Relaxed structures from a DFT study of SiH(NMe2)3 adsorbed on bare Co(0001)

They can include metastable forms and reference structures, such as a clean host or a free molecule. Learned potentials proposed many of the starting structures, and made any amorphous part.

A slab (C6Co64H19N3Si, net moment 115.4 μB), relaxed in r2SCAN+rVV10 with the first 32 atoms held:
93
Lattice="9.8533 0 0 -4.9267 8.5332 0 0 0 27" pbc="T T F"
Co 0 1.422 5
Co 2.463 1.422 5
Co 4.927 1.422 5
Co 7.39 1.422 5
Co -1.232 3.555 5
Co 1.232 3.555 5
Co 3.695 3.555 5
Co 6.158 3.555 5
Co -2.463 5.689 5
Co 0 5.689 5
Co 2.463 5.689 5
Co 4.927 5.689 5
Co -3.695 7.822 5
Co -1.232 7.822 5
Co 1.232 7.822 5
Co 3.695 7.822 5
Co 1.232 0.711 7.001
Co 3.695 0.711 7.001
Co 6.158 0.711 7.001
Co 8.622 0.711 7.001
Co 0 2.844 7.001
Co 2.463 2.844 7.001
Co 4.927 2.844 7.001
Co 7.39 2.844 7.001
Co -1.232 4.978 7.001
Co 1.232 4.978 7.001
Co 3.695 4.978 7.001
Co 6.158 4.978 7.001
Co -2.463 7.111 7.001
Co 0 7.111 7.001
Co 2.463 7.111 7.001
Co 4.927 7.111 7.001
Co -0.026 1.438 9.036
Co 7.351 1.442 9.043
Co -1.27 3.58 9.043
Co 3.656 3.574 9.041
Co 6.116 3.576 9.045
Co -2.497 5.712 9.05
Co 4.888 5.71 9.037
Co 2.431 1.438 9.057
Co 4.888 1.435 9.057
Co 1.199 3.603 9.085
Co -0.016 5.712 9.117
Co 2.4 5.723 9.134
Co -3.726 7.843 9.052
Co -1.253 7.833 9.066
Co 1.208 7.824 9.109
Co 3.639 7.828 9.081
Co 8.604 0.75 10.95
Co -0.042 2.845 10.949
Co 3.687 4.975 10.948
Co 4.923 7.124 10.947
Co 1.199 0.731 10.982
Co 3.664 0.726 11.009
Co 6.128 0.751 10.977
Co 2.444 2.845 10.96
Co 4.896 2.852 10.968
Co 7.346 2.864 10.957
Co -1.288 4.984 10.971
Co 6.129 4.992 10.959
Co -2.498 7.119 10.996
Co -0.015 7.137 11.129
Co 1.181 4.946 11.191
Co 2.49 7.16 11.178
H -1.276 7.795 12.006
Si 1.011 6.617 13.129
N 2.7 7.275 13.315
N 1.025 4.819 13.372
H -1.101 4.93 13.442
H 4.084 5.668 13.431
H 6.717 0.663 13.48
H -0.424 3.288 13.498
H 3.032 4.144 13.544
H 4.052 0.312 13.648
H 8.487 0.655 13.552
H 1.802 2.922 13.782
C -0.281 4.322 13.836
H 4.742 7.25 13.788
C 7.582 0.111 13.856
C 3.859 6.612 13.921
C 2.054 3.97 13.982
N 0.146 7.223 14.514
C -0.668 8.411 14.625
H -0.34 4.343 14.932
H 7.533 0.093 14.953
H 3.71 6.444 14.997
H 2.11 4.106 15.072
H -1.631 8.189 15.107
H 4.763 0.648 15.23
H 1.219 5.893 15.748
C 0.547 6.748 15.825
H -0.324 6.438 16.419
H 1.068 7.53 16.398

A slab (C6Co64H19N3Si, net moment 115.4 μB), relaxed in r2SCAN+rVV10 with the first 32 atoms held:
93
Lattice="9.8533 0 0 -4.9267 8.5332 0 0 0 27" pbc="T T F"
Co 0 1.422 5
Co 2.463 1.422 5
Co 4.927 1.422 5
Co 7.39 1.422 5
Co -1.232 3.555 5
Co 1.232 3.555 5
Co 3.695 3.555 5
Co 6.158 3.555 5
Co -2.463 5.689 5
Co 0 5.689 5
Co 2.463 5.689 5
Co 4.927 5.689 5
Co -3.695 7.822 5
Co -1.232 7.822 5
Co 1.232 7.822 5
Co 3.695 7.822 5
Co 1.232 0.711 7.001
Co 3.695 0.711 7.001
Co 6.158 0.711 7.001
Co 8.622 0.711 7.001
Co 0 2.844 7.001
Co 2.463 2.844 7.001
Co 4.927 2.844 7.001
Co 7.39 2.844 7.001
Co -1.232 4.978 7.001
Co 1.232 4.978 7.001
Co 3.695 4.978 7.001
Co 6.158 4.978 7.001
Co -2.463 7.111 7.001
Co 0 7.111 7.001
Co 2.463 7.111 7.001
Co 4.927 7.111 7.001
Co 2.424 1.444 9.044
Co 1.192 3.581 9.049
Co 2.425 5.714 9.039
Co -1.261 7.845 9.032
Co 3.657 7.846 9.047
Co -3.73 7.853 9.044
Co -0.04 1.448 9.062
Co 4.901 1.472 9.092
Co 7.357 1.459 9.063
Co -1.282 3.57 9.07
Co 3.677 3.563 9.077
Co -2.515 5.699 9.08
Co -0.042 5.709 9.052
Co 4.911 5.706 9.075
Co 1.196 7.855 9.054
Co 6.107 3.592 9.171
Co 3.658 0.719 10.95
Co 3.656 5 10.939
Co -2.478 7.165 10.946
Co 1.193 0.741 10.973
Co 6.144 0.706 10.989
Co 8.609 0.722 10.998
Co -0.027 2.87 10.984
Co 2.411 2.857 10.963
Co -1.249 4.977 10.969
Co 1.2 4.998 10.975
Co -0.022 7.129 10.96
Co 2.437 7.113 10.973
Co 4.89 7.158 10.951
Co 7.357 2.867 11.123
Co 4.841 2.841 11.194
Co 6.138 5.08 11.172
H 7.415 1.442 12.019
Si 6.438 3.543 13.126
N 6.233 5.335 13.331
H -0.708 2.435 13.426
N 4.846 2.708 13.379
H -1.492 5.406 13.448
H 5.903 0.864 13.545
H 3.332 4.196 13.502
H 4.174 5.836 13.497
H -2.305 6.981 13.491
H 4.135 0.737 13.606
H 2.806 2.559 13.822
C -2.37 5.937 13.826
H 5.294 7.147 13.799
C 4.995 1.343 13.914
C 3.628 3.267 13.979
C 5.129 6.074 13.956
C -1.042 2.64 14.445
N 7.421 3.025 14.457
H -0.394 3.429 14.86
H -2.34 5.919 14.924
H 5.04 1.362 15.011
H -0.883 1.73 15.04
H 5.079 5.886 15.038
H 3.743 3.427 15.061
C 6.931 3.259 15.801
H 5.892 3.596 15.786
H 7.524 4.023 16.326
H 6.976 2.341 16.404

A slab (C6Co64H19N3Si, net moment 115.5 μB), relaxed in r2SCAN+rVV10 with the first 32 atoms held:
93
Lattice="9.8533 0 0 -4.9267 8.5332 0 0 0 27" pbc="T T F"
Co 0 1.422 5
Co 2.463 1.422 5
Co 4.927 1.422 5
Co 7.39 1.422 5
Co -1.232 3.555 5
Co 1.232 3.555 5
Co 3.695 3.555 5
Co 6.158 3.555 5
Co -2.463 5.689 5
Co 0 5.689 5
Co 2.463 5.689 5
Co 4.927 5.689 5
Co -3.695 7.822 5
Co -1.232 7.822 5
Co 1.232 7.822 5
Co 3.695 7.822 5
Co 1.232 0.711 7.001
Co 3.695 0.711 7.001
Co 6.158 0.711 7.001
Co 8.622 0.711 7.001
Co 0 2.844 7.001
Co 2.463 2.844 7.001
Co 4.927 2.844 7.001
Co 7.39 2.844 7.001
Co -1.232 4.978 7.001
Co 1.232 4.978 7.001
Co 3.695 4.978 7.001
Co 6.158 4.978 7.001
Co -2.463 7.111 7.001
Co 0 7.111 7.001
Co 2.463 7.111 7.001
Co 4.927 7.111 7.001
Co -0.044 1.442 9.049
Co 2.418 1.44 9.035
Co 4.888 1.45 9.043
Co -1.269 3.579 9.048
Co 3.658 3.578 9.047
Co 6.123 3.582 9.048
Co -2.496 5.709 9.043
Co 7.352 1.443 9.05
Co 1.188 3.606 9.083
Co -0.006 5.723 9.148
Co 2.4 5.697 9.124
Co 4.879 5.712 9.053
Co -3.738 7.849 9.051
Co -1.251 7.827 9.083
Co 1.174 7.837 9.087
Co 3.643 7.836 9.053
Co 3.652 0.753 10.94
Co 1.19 0.722 10.975
Co 8.583 0.719 10.978
Co 6.143 0.763 10.967
Co -0.058 2.846 10.986
Co 2.458 2.835 10.969
Co 4.899 2.872 10.955
Co 7.363 2.873 10.973
Co -1.272 4.995 10.972
Co 3.692 5.001 10.985
Co 6.131 4.995 10.97
Co -2.522 7.126 10.958
Co 2.417 7.148 11.037
Co 4.87 7.132 10.974
Co -0.069 7.182 11.183
Co 1.226 4.955 11.319
H 1.208 3.286 11.994
Si 1.508 6.869 13.127
H 8.808 0.074 13.268
N -0.203 7.462 13.334
H 3.767 0.811 13.452
H 5.54 0.894 13.454
N 1.531 5.118 13.543
H 3.65 5.275 13.455
H -1.517 5.801 13.47
H 3.021 3.634 13.708
H -2.254 7.366 13.742
C 4.683 0.32 13.812
H -0.427 4.352 13.839
C -1.351 6.772 13.929
C 2.874 4.691 13.96
C 8.446 0.016 14.3
H 0.876 3.272 14.269
C 0.558 4.319 14.293
N 2.404 7.644 14.394
H 8.181 1.035 14.623
H 4.68 0.348 14.91
H 4.361 8.206 14.921
H 3.004 4.823 15.043
H -1.236 6.653 15.016
H 0.494 4.632 15.344
H 1.106 6.782 15.805
C 1.981 7.434 15.762
H 1.714 8.383 16.252
H 2.776 6.97 16.364

A slab (C6Co64H19N3Si, net moment 115.2 μB), relaxed in r2SCAN+rVV10 with the first 32 atoms held:
93
Lattice="9.8533 0 0 -4.9267 8.5332 0 0 0 27" pbc="T T F"
Co 0 1.422 5
Co 2.463 1.422 5
Co 4.927 1.422 5
Co 7.39 1.422 5
Co -1.232 3.555 5
Co 1.232 3.555 5
Co 3.695 3.555 5
Co 6.158 3.555 5
Co -2.463 5.689 5
Co 0 5.689 5
Co 2.463 5.689 5
Co 4.927 5.689 5
Co -3.695 7.822 5
Co -1.232 7.822 5
Co 1.232 7.822 5
Co 3.695 7.822 5
Co 1.232 0.711 7.001
Co 3.695 0.711 7.001
Co 6.158 0.711 7.001
Co 8.622 0.711 7.001
Co 0 2.844 7.001
Co 2.463 2.844 7.001
Co 4.927 2.844 7.001
Co 7.39 2.844 7.001
Co -1.232 4.978 7.001
Co 1.232 4.978 7.001
Co 3.695 4.978 7.001
Co 6.158 4.978 7.001
Co -2.463 7.111 7.001
Co 0 7.111 7.001
Co 2.463 7.111 7.001
Co 4.927 7.111 7.001
Co 4.893 1.447 9.043
Co 4.885 5.707 9.049
Co -3.73 7.848 9.046
Co -1.27 7.845 9.046
Co 1.199 7.843 9.04
Co -0.059 1.439 9.118
Co 7.377 1.44 9.093
Co 2.422 1.45 9.059
Co -1.273 3.58 9.084
Co 1.19 3.57 9.054
Co 3.656 3.574 9.066
Co 6.125 3.576 9.056
Co -2.497 5.706 9.059
Co -0.036 5.704 9.059
Co 2.428 5.707 9.055
Co 3.658 7.872 9.095
Co 1.223 0.71 10.974
Co 3.667 0.735 10.96
Co 6.122 0.727 10.955
Co -0.046 2.875 11.037
Co 2.436 2.864 11.021
Co 4.903 2.868 10.962
Co -1.274 5.006 10.996
Co 1.21 5.002 11.005
Co 3.682 4.998 10.987
Co 6.13 4.977 10.982
Co -2.489 7.129 10.965
Co -0.025 7.125 10.951
Co 2.428 7.114 10.963
Co 4.903 7.114 10.958
Co 7.361 2.856 11.058
Co 8.602 0.718 11.24
H 1.23 3.589 12.028
H -1.439 5.115 13.091
Si 7.778 2.257 13.253
H 5.63 0.216 13.378
N 8.736 0.69 13.37
H -4.058 8.511 13.412
H 4.396 1.462 13.531
H 2.298 7.73 13.503
H 0.717 1.746 13.562
C 0.275 0.793 13.849
H 3.925 7.188 13.879
C 5.294 1.036 14.016
C -0.95 4.775 14.017
H 0.117 5.034 13.953
C 3.226 8.023 13.992
H 4.941 3.651 14.075
N 6.316 2.038 14.213
N -1.175 3.371 14.241
C 5.706 3.243 14.758
H -1.399 5.38 14.821
H 0.323 0.696 14.94
H 6.45 4.016 14.935
H 4.975 0.606 14.976
H 3.03 8.185 15.06
C -0.916 3.014 15.625
H 5.211 3.011 15.71
H 8.631 1.987 15.826
H 0.149 3.116 15.873
H -1.48 3.662 16.311

A slab (C6Co64H19N3Si, net moment 115.5 μB), relaxed in r2SCAN+rVV10 with the first 32 atoms held:
93
Lattice="9.8533 0 0 -4.9267 8.5332 0 0 0 27" pbc="T T F"
Co 0 1.422 5
Co 2.463 1.422 5
Co 4.927 1.422 5
Co 7.39 1.422 5
Co -1.232 3.555 5
Co 1.232 3.555 5
Co 3.695 3.555 5
Co 6.158 3.555 5
Co -2.463 5.689 5
Co 0 5.689 5
Co 2.463 5.689 5
Co 4.927 5.689 5
Co -3.695 7.822 5
Co -1.232 7.822 5
Co 1.232 7.822 5
Co 3.695 7.822 5
Co 1.232 0.711 7.001
Co 3.695 0.711 7.001
Co 6.158 0.711 7.001
Co 8.622 0.711 7.001
Co 0 2.844 7.001
Co 2.463 2.844 7.001
Co 4.927 2.844 7.001
Co 7.39 2.844 7.001
Co -1.232 4.978 7.001
Co 1.232 4.978 7.001
Co 3.695 4.978 7.001
Co 6.158 4.978 7.001
Co -2.463 7.111 7.001
Co 0 7.111 7.001
Co 2.463 7.111 7.001
Co 4.927 7.111 7.001
Co 3.657 7.846 9.05
Co 2.423 1.447 9.06
Co 4.886 1.447 9.057
Co 7.347 1.447 9.064
Co -0.043 1.462 9.089
Co -1.264 3.57 9.088
Co 1.175 3.576 9.095
Co 3.648 3.58 9.059
Co 6.12 3.579 9.059
Co -2.504 5.711 9.056
Co -0.04 5.715 9.058
Co 2.423 5.711 9.055
Co 4.888 5.711 9.064
Co -3.737 7.848 9.058
Co -1.274 7.846 9.057
Co 1.19 7.846 9.057
Co 1.203 0.713 10.979
Co 3.668 0.73 10.979
Co 6.119 0.725 10.981
Co 8.579 0.723 10.981
Co 2.439 2.859 10.993
Co 4.885 2.865 10.979
Co 7.35 2.867 10.997
Co -1.264 5.001 10.982
Co 1.202 5.024 10.983
Co 3.663 5.002 10.985
Co 6.125 4.999 10.986
Co -2.495 7.125 10.982
Co -0.039 7.138 10.985
Co 2.431 7.141 10.976
Co 4.889 7.13 10.986
Co -0.018 2.86 11.133
H 0.653 2.717 12.669
H 6.955 3.291 13.227
H 1.019 5.34 13.496
H 2.76 5.04 13.649
H -3.714 8.082 13.644
H 7.594 1.716 13.75
H 2.278 0.955 13.759
C 7.393 2.735 14.084
H -1.771 5.377 14.06
Si 0.281 2.769 14.228
C 1.808 5.055 14.203
C 1.551 0.354 14.314
N -1.268 3.382 14.581
N 0.443 1.169 14.773
N 1.524 3.776 14.817
H 3.873 8.209 14.817
H 6.616 2.701 14.86
C -1.502 4.771 14.94
H 1.87 5.853 14.956
H 3.531 3.177 15.103
H -2.852 8.425 15.163
H -0.617 5.199 15.407
C 9.286 0.408 15.479
C 2.598 3.307 15.67
H -2.332 4.831 15.653
H 8.526 1.071 15.889
H 2.331 2.356 16.128
H 4.817 8.391 16.309
H 2.791 4.032 16.47

A slab (C6Co64H19N3Si, net moment 115.4 μB), relaxed in r2SCAN+rVV10 with the first 32 atoms held:
93
Lattice="9.8533 0 0 -4.9267 8.5332 0 0 0 27" pbc="T T F"
Co 0 1.422 5
Co 2.463 1.422 5
Co 4.927 1.422 5
Co 7.39 1.422 5
Co -1.232 3.555 5
Co 1.232 3.555 5
Co 3.695 3.555 5
Co 6.158 3.555 5
Co -2.463 5.689 5
Co 0 5.689 5
Co 2.463 5.689 5
Co 4.927 5.689 5
Co -3.695 7.822 5
Co -1.232 7.822 5
Co 1.232 7.822 5
Co 3.695 7.822 5
Co 1.232 0.711 7.001
Co 3.695 0.711 7.001
Co 6.158 0.711 7.001
Co 8.622 0.711 7.001
Co 0 2.844 7.001
Co 2.463 2.844 7.001
Co 4.927 2.844 7.001
Co 7.39 2.844 7.001
Co -1.232 4.978 7.001
Co 1.232 4.978 7.001
Co 3.695 4.978 7.001
Co 6.158 4.978 7.001
Co -2.463 7.111 7.001
Co 0 7.111 7.001
Co 2.463 7.111 7.001
Co 4.927 7.111 7.001
Co -0.045 1.444 9.059
Co 4.885 1.445 9.061
Co 7.347 1.446 9.061
Co 2.422 1.459 9.085
Co -1.274 3.579 9.057
Co 1.2 3.571 9.085
Co 3.64 3.573 9.086
Co 6.113 3.581 9.054
Co -2.506 5.712 9.066
Co -0.042 5.71 9.055
Co 2.422 5.715 9.059
Co 4.883 5.711 9.057
Co -3.736 7.846 9.053
Co -1.275 7.846 9.058
Co 1.189 7.847 9.06
Co 3.651 7.846 9.059
Co 1.186 0.722 10.979
Co 3.666 0.718 10.982
Co 6.127 0.729 10.988
Co 8.582 0.726 10.988
Co -0.053 2.862 10.98
Co 4.9 2.86 10.98
Co 7.347 2.862 10.982
Co -1.269 4.998 10.987
Co 1.194 5.009 10.979
Co 3.667 5.011 10.983
Co 6.123 4.997 10.986
Co -2.5 7.13 10.986
Co -0.031 7.126 10.982
Co 2.426 7.136 10.988
Co 4.892 7.137 10.981
Co 2.424 2.864 11.11
H 2.331 2.918 12.788
H -2.171 8.114 13.546
H -0.608 4.241 13.6
H 5.059 4.802 13.571
H 4.053 0.776 13.696
H -0.265 2.509 13.715
H 3.377 5.335 13.707
C 3.254 0.27 14.247
C -0.284 3.442 14.287
C 4.208 4.89 14.265
Si 2.383 2.861 14.354
H 0.58 0.023 14.701
N 2.319 1.225 14.808
H 5.749 2.698 14.761
N 3.838 3.604 14.82
H 0.87 5.841 14.832
N 1.013 3.729 14.866
H -1.205 8.198 15.036
H -1.05 3.34 15.068
H 4.494 5.596 15.057
C 1.172 0.594 15.432
C 4.941 2.925 15.472
C 1.065 5.016 15.533
H 0.532 1.343 15.895
H 4.6 1.996 15.925
H 2.043 5.167 15.989
H -3.422 8.431 16.212
H 5.358 3.56 16.263
H 0.306 5.061 16.324

A slab (C6Co64H19N3Si, net moment 115.3 μB), relaxed in r2SCAN+rVV10 with the first 32 atoms held:
93
Lattice="9.8533 0 0 -4.9267 8.5332 0 0 0 27" pbc="T T F"
Co 0 1.422 5
Co 2.463 1.422 5
Co 4.927 1.422 5
Co 7.39 1.422 5
Co -1.232 3.555 5
Co 1.232 3.555 5
Co 3.695 3.555 5
Co 6.158 3.555 5
Co -2.463 5.689 5
Co 0 5.689 5
Co 2.463 5.689 5
Co 4.927 5.689 5
Co -3.695 7.822 5
Co -1.232 7.822 5
Co 1.232 7.822 5
Co 3.695 7.822 5
Co 1.232 0.711 7.001
Co 3.695 0.711 7.001
Co 6.158 0.711 7.001
Co 8.622 0.711 7.001
Co 0 2.844 7.001
Co 2.463 2.844 7.001
Co 4.927 2.844 7.001
Co 7.39 2.844 7.001
Co -1.232 4.978 7.001
Co 1.232 4.978 7.001
Co 3.695 4.978 7.001
Co 6.158 4.978 7.001
Co -2.463 7.111 7.001
Co 0 7.111 7.001
Co 2.463 7.111 7.001
Co 4.927 7.111 7.001
Co 7.36 1.445 9.049
Co 1.196 3.575 9.049
Co 6.128 3.574 9.037
Co -0.037 5.712 9.038
Co 2.424 5.715 9.046
Co 4.89 5.714 9.043
Co 1.197 7.848 9.043
Co -0.021 1.438 9.069
Co 2.445 1.427 9.116
Co 4.872 1.428 9.082
Co -1.265 3.574 9.053
Co 3.654 3.578 9.05
Co -2.497 5.735 9.082
Co -3.708 7.847 9.111
Co 3.665 7.848 9.05
Co -1.293 7.859 9.129
Co -0.005 7.117 10.947
Co 6.154 0.732 10.96
Co 8.601 0.729 10.979
Co -0.043 2.867 10.993
Co 2.425 2.902 10.989
Co 4.899 2.881 10.95
Co 7.365 2.86 10.977
Co -1.25 4.979 10.951
Co 1.202 5.01 10.966
Co 3.659 5.007 10.958
Co 6.111 4.973 10.951
Co 2.441 7.131 10.97
Co 4.879 7.139 10.976
Co 1.213 0.722 11.115
Co 3.727 0.755 11.181
Co -2.504 7.064 11.181
H 1.147 2.14 11.979
Si 2.161 0.068 13.111
N -2.558 6.81 13.339
N 3.753 0.904 13.362
H -0.55 1.17 13.431
H 2.692 2.747 13.517
H 5.988 5.163 13.528
H -0.497 6.312 13.471
H 5.169 6.734 13.48
H 0.348 7.958 13.48
H 4.461 2.879 13.568
H 5.794 1.065 13.794
H -1.609 5.004 13.807
C 3.603 2.273 13.885
C -1.443 6.079 13.95
C 6.053 6.21 13.853
C 4.976 0.353 13.957
N 1.187 0.593 14.447
C -0.202 0.982 14.449
H 9.009 0.203 14.89
H 4.869 0.195 15.04
H -0.35 1.904 15.029
H 3.565 2.265 14.982
H 6.036 6.238 14.951
H -1.372 6.278 15.028
H 2.731 0.037 15.765
C 1.693 0.377 15.788
H -3.821 8.154 16.33
H 1.658 1.302 16.38

A slab (C6Co64H19N3Si, net moment 103.6 μB), relaxed in rev-vdW-DF2 with the first 32 atoms held:
93
Lattice="9.8918 0 0 -4.9459 8.5665 0 0 0 27.1053" pbc="T T F"
Co 0 1.428 5.019
Co 2.473 1.428 5.019
Co 4.946 1.428 5.019
Co 7.419 1.428 5.019
Co -1.237 3.569 5.019
Co 1.237 3.569 5.019
Co 3.709 3.569 5.019
Co 6.182 3.569 5.019
Co -2.473 5.711 5.019
Co 0 5.711 5.019
Co 2.473 5.711 5.019
Co 4.946 5.711 5.019
Co -3.709 7.853 5.019
Co -1.237 7.853 5.019
Co 1.237 7.853 5.019
Co 3.709 7.853 5.019
Co 1.237 0.714 7.028
Co 3.709 0.714 7.028
Co 6.182 0.714 7.028
Co 8.656 0.714 7.028
Co 0 2.855 7.028
Co 2.473 2.855 7.028
Co 4.946 2.855 7.028
Co 7.419 2.855 7.028
Co -1.237 4.997 7.028
Co 1.237 4.997 7.028
Co 3.709 4.997 7.028
Co 6.182 4.997 7.028
Co -2.473 7.139 7.028
Co 0 7.139 7.028
Co 2.473 7.139 7.028
Co 4.946 7.139 7.028
Co 0.01 1.435 9.082
Co 2.486 1.421 9.064
Co 4.956 1.422 9.065
Co 7.429 1.423 9.068
Co -1.215 3.556 9.087
Co 1.234 3.558 9.081
Co 3.719 3.565 9.066
Co 6.194 3.566 9.067
Co -2.463 5.702 9.067
Co 0.009 5.706 9.067
Co 2.484 5.705 9.065
Co 4.956 5.705 9.071
Co -3.7 7.846 9.065
Co -1.226 7.847 9.066
Co 1.247 7.847 9.066
Co 3.721 7.848 9.065
Co 1.253 0.695 10.999
Co 3.723 0.708 11.011
Co 6.186 0.705 11.009
Co 8.656 0.699 11.004
Co 2.497 2.85 11.002
Co 4.949 2.85 11.009
Co 7.412 2.853 11.01
Co -1.232 5.005 11.008
Co 1.248 5.006 11
Co 3.72 4.995 11.011
Co 6.189 4.997 11.014
Co -2.461 7.13 11.01
Co 0.006 7.139 11.013
Co 2.482 7.14 11.009
Co 4.952 7.133 11.013
Co 0.015 2.848 11.117
H 0.262 2.688 12.794
H 6.916 3.452 13.37
H 0.945 5.316 13.617
H 1.94 0.785 13.715
H 2.689 4.957 13.69
H -4.155 7.994 13.781
H 7.448 1.837 13.917
C 7.29 2.874 14.249
C 1.757 4.993 14.291
C 1.243 0.245 14.378
Si 0.129 2.758 14.378
H -1.803 5.497 14.368
N -1.384 3.448 14.793
N 0.233 1.14 14.916
N 1.459 3.706 14.894
H 6.482 2.877 15.005
H 3.466 3.033 15.09
H 1.882 5.778 15.062
C -1.547 4.831 15.218
H 3.626 8.282 15.189
H -3.105 8.35 15.189
C 2.553 3.183 15.699
H -0.626 5.198 15.69
C 9.146 0.473 15.758
H -2.365 4.9 15.957
H 8.445 1.202 16.183
H 2.27 2.225 16.152
H 2.802 3.89 16.511
H 4.705 8.52 16.593

A slab (C6Co64H19N3Si, net moment 105.8 μB), relaxed in vdW-DF2 with the first 32 atoms held:
93
Lattice="10.2031 0 0 -5.1016 8.8362 0 0 0 27.9585" pbc="T T F"
Co 0 1.472 5.178
Co 2.55 1.472 5.178
Co 5.102 1.472 5.178
Co 7.652 1.472 5.178
Co -1.276 3.681 5.178
Co 1.276 3.681 5.178
Co 3.826 3.681 5.178
Co 6.377 3.681 5.178
Co -2.55 5.891 5.178
Co 0 5.891 5.178
Co 2.55 5.891 5.178
Co 5.102 5.891 5.178
Co -3.826 8.1 5.178
Co -1.276 8.1 5.178
Co 1.276 8.1 5.178
Co 3.826 8.1 5.178
Co 1.276 0.736 7.249
Co 3.826 0.736 7.249
Co 6.377 0.736 7.249
Co 8.928 0.736 7.249
Co 0 2.945 7.249
Co 2.55 2.945 7.249
Co 5.102 2.945 7.249
Co 7.652 2.945 7.249
Co -1.276 5.155 7.249
Co 1.276 5.155 7.249
Co 3.826 5.155 7.249
Co 6.377 5.155 7.249
Co -2.55 7.363 7.249
Co 0 7.363 7.249
Co 2.55 7.363 7.249
Co 5.102 7.363 7.249
Co 0.013 1.484 9.379
Co 2.566 1.465 9.353
Co 5.114 1.465 9.357
Co 7.663 1.464 9.352
Co -1.247 3.666 9.381
Co 1.272 3.664 9.38
Co 3.838 3.676 9.352
Co 6.39 3.677 9.352
Co -2.539 5.881 9.354
Co 0.011 5.886 9.353
Co 2.565 5.883 9.351
Co 5.114 5.883 9.362
Co -3.815 8.091 9.351
Co -1.263 8.093 9.357
Co 1.288 8.092 9.356
Co 3.841 8.093 9.352
Co 1.296 0.717 11.339
Co 8.927 0.718 11.346
Co 2.578 2.937 11.347
Co 7.644 2.937 11.34
Co -1.273 5.165 11.348
Co 1.29 5.164 11.339
Co 3.84 0.729 11.361
Co 6.383 0.728 11.359
Co 5.107 2.939 11.356
Co 3.837 5.149 11.357
Co 6.385 5.15 11.36
Co -2.539 7.355 11.357
Co 0.009 7.362 11.359
Co 2.562 7.361 11.356
Co 5.11 7.356 11.358
Co 0.008 2.94 11.502
H 0.016 2.941 13.371
H 1.022 5.449 14.225
H 1.722 0.828 14.282
H 7.506 2.468 14.284
H 7.021 4.169 14.259
H 2.734 5.007 14.321
H -4.606 8.387 14.286
C 0.978 0.323 14.902
Si -0.006 2.933 14.929
C 7.439 3.374 14.891
C 1.798 5.068 14.894
N -0.005 1.283 15.43
N -1.444 3.748 15.425
N 1.418 3.758 15.446
H -1.772 5.854 15.543
H 3.445 8.78 15.61
H 3.389 3 15.747
H 6.728 3.182 15.707
H 1.94 5.806 15.696
H -3.592 8.653 15.721
C 9.139 0.639 16.222
C -1.473 5.01 16.182
C 2.459 3.178 16.308
H 8.472 1.389 16.645
H -0.493 5.221 16.605
H 2.12 2.233 16.73
H 9.579 0.065 17.048
H -2.196 4.941 17.005
H 2.694 3.86 17.135

The free adsorbate (C6H19N3Si), relaxed in rev-vdW-DF2:
29
C6H19N3Si
Si -0.462 -0.484 -0.137
H -1.543 -1.489 -0.395
C 0.444 -1.201 -2.639
N 0.782 -0.794 -1.288
C 2.161 -0.372 -1.142
H 0.562 -0.372 -3.366
H -0.599 -1.545 -2.688
H 1.093 -2.032 -2.975
H 2.354 -0.053 -0.109
H 2.409 0.474 -1.816
H 2.857 -1.197 -1.386
C 1.092 -1.756 1.785
N 0.293 -0.601 1.414
C -0.135 0.184 2.556
H 1.372 -2.331 0.892
H 0.545 -2.434 2.472
H 2.021 -1.448 2.3
H -0.738 -0.411 3.271
H -0.74 1.039 2.227
H 0.738 0.577 3.112
C -0.506 2.275 -0.425
N -1.256 1.04 -0.301
C -2.668 1.232 -0.043
H 0.544 2.063 -0.672
H -0.52 2.875 0.509
H -0.923 2.91 -1.229
H -3.138 1.837 -0.841
H -3.184 0.262 -0.005
H -2.856 1.754 0.918

The free adsorbate (C6H19N3Si), relaxed in vdW-DF2:
29
C6H19N3Si
Si -0.458 -0.498 -0.137
H -1.523 -1.503 -0.382
C 0.449 -1.191 -2.672
N 0.795 -0.814 -1.294
C 2.188 -0.368 -1.158
H 0.548 -0.344 -3.368
H -0.58 -1.55 -2.721
H 1.107 -1.994 -3.03
H 2.391 -0.072 -0.13
H 2.409 0.489 -1.813
H 2.882 -1.174 -1.43
C 1.077 -1.789 1.83
N 0.287 -0.613 1.433
C -0.134 0.194 2.585
H 1.352 -2.375 0.953
H 0.518 -2.441 2.517
H 2 -1.485 2.341
H -0.751 -0.385 3.289
H -0.713 1.057 2.256
H 0.739 0.561 3.14
C -0.512 2.29 -0.463
N -1.259 1.033 -0.332
C -2.682 1.231 -0.032
H 0.525 2.089 -0.737
H -0.508 2.874 0.471
H -0.953 2.922 -1.244
H -3.16 1.839 -0.811
H -3.195 0.27 0.011
H -2.839 1.745 0.929
